Relaxed structures: I41/amd Sn(100) on Pm-3m ScPt3(111)

3 cells of Sn(100) on 2 of ScPt3(111), with [010] along [10-1]; the film is strained by +1.8% and −3.7% in the plane and +1.6% along its normal. The learned potential PET-MAD placed the film on the substrate, for up to three pairs of terminations. DFT then relaxed up to 6 Å on each side of the interface, with the rest of the substrate held and the rest of the film rigid, and the same atoms of each slab alone.

The interface (Pt36Sc12Sn24), relaxed in r2SCAN+rVV10:
72
Lattice="5.6193 0 0 0 9.7329 0 0 0 36" pbc="T T F"
Sc 2.806 1.625 6.56
Pt 5.617 1.657 6.59
Pt 1.377 4.044 6.589
Pt 4.24 4.043 6.589
Pt 2.807 6.524 6.59
Sc 5.616 6.492 6.56
Pt 1.43 8.909 6.589
Pt 4.186 8.911 6.589
Sc 5.618 3.246 8.831
Sc 2.808 8.113 8.831
Pt 1.407 0.816 8.87
Pt 4.212 0.815 8.868
Pt 2.809 3.245 8.868
Pt 1.402 5.682 8.868
Pt 4.216 5.683 8.87
Pt 5.619 8.111 8.868
Sc 0 0 11.141
Pt 2.81 0 11.141
Pt 1.405 2.433 11.141
Pt 4.215 2.433 11.141
Pt 0 4.866 11.141
Sc 2.81 4.866 11.141
Pt 1.405 7.3 11.141
Pt 4.215 7.3 11.141
Pt 0 1.622 13.435
Sc 2.81 1.622 13.435
Pt 1.405 4.055 13.435
Pt 4.215 4.055 13.435
Sc 0 6.489 13.435
Pt 2.81 6.489 13.435
Pt 1.405 8.922 13.435
Pt 4.215 8.922 13.435
Pt 1.42 0.819 15.746
Pt 4.209 0.808 15.713
Pt 2.807 3.235 15.699
Pt 1.397 5.678 15.702
Pt 4.233 5.686 15.725
Pt 5.612 8.11 15.72
Sc 0.015 3.25 15.76
Sc 2.824 8.122 15.766
Sc 2.814 4.864 17.844
Sc 0.009 -0.001 17.899
Pt 4.188 2.424 17.966
Pt 1.398 7.275 17.965
Pt 2.822 0.016 18.127
Pt 1.421 2.446 18.108
Pt 0.003 4.884 18.093
Pt 4.236 7.28 18.106
Sn 1.391 4.164 20.392
Sn 4.155 5.563 20.434
Sn 4.132 8.804 20.445
Sn 1.44 0.95 20.503
Sn 1.33 7.587 20.543
Sn 4.308 2.227 20.554
Sn 1.352 3.919 23.397
Sn 4.215 5.87 23.401
Sn 4.209 9.112 23.444
Sn 1.4 0.667 23.457
Sn 4.157 2.621 23.49
Sn 1.391 7.151 23.483
Sn 1.386 1.002 26.429
Sn 4.198 2.29 26.427
Sn 1.386 4.246 26.429
Sn 4.198 5.535 26.427
Sn 1.386 7.491 26.429
Sn 4.198 8.779 26.427
Sn 1.389 0.727 29.393
Sn 4.197 2.567 29.396
Sn 1.389 3.972 29.393
Sn 4.197 5.811 29.396
Sn 1.389 7.216 29.393
Sn 4.197 9.056 29.396

The strained slab of I41/amd Sn(100) alone (Sn24), relaxed in r2SCAN+rVV10:
24
Lattice="5.6193 0 0 0 9.7329 0 0 0 22.4" pbc="T T F"
Sn 1.392 0.854 6.82
Sn 4.201 2.448 6.818
Sn 1.392 4.098 6.82
Sn 4.202 5.692 6.819
Sn 1.391 7.342 6.819
Sn 4.201 8.937 6.817
Sn 1.393 0.804 9.715
Sn 4.202 2.498 9.712
Sn 1.393 4.048 9.715
Sn 4.202 5.743 9.713
Sn 1.392 7.292 9.715
Sn 4.202 8.987 9.713
Sn 1.392 1.006 12.683
Sn 4.204 2.294 12.682
Sn 1.392 4.25 12.683
Sn 4.204 5.538 12.682
Sn 1.392 7.494 12.683
Sn 4.204 8.782 12.682
Sn 1.395 0.731 15.648
Sn 1.395 3.975 15.648
Sn 1.395 7.22 15.648
Sn 4.203 2.571 15.65
Sn 4.203 5.815 15.65
Sn 4.203 9.059 15.65
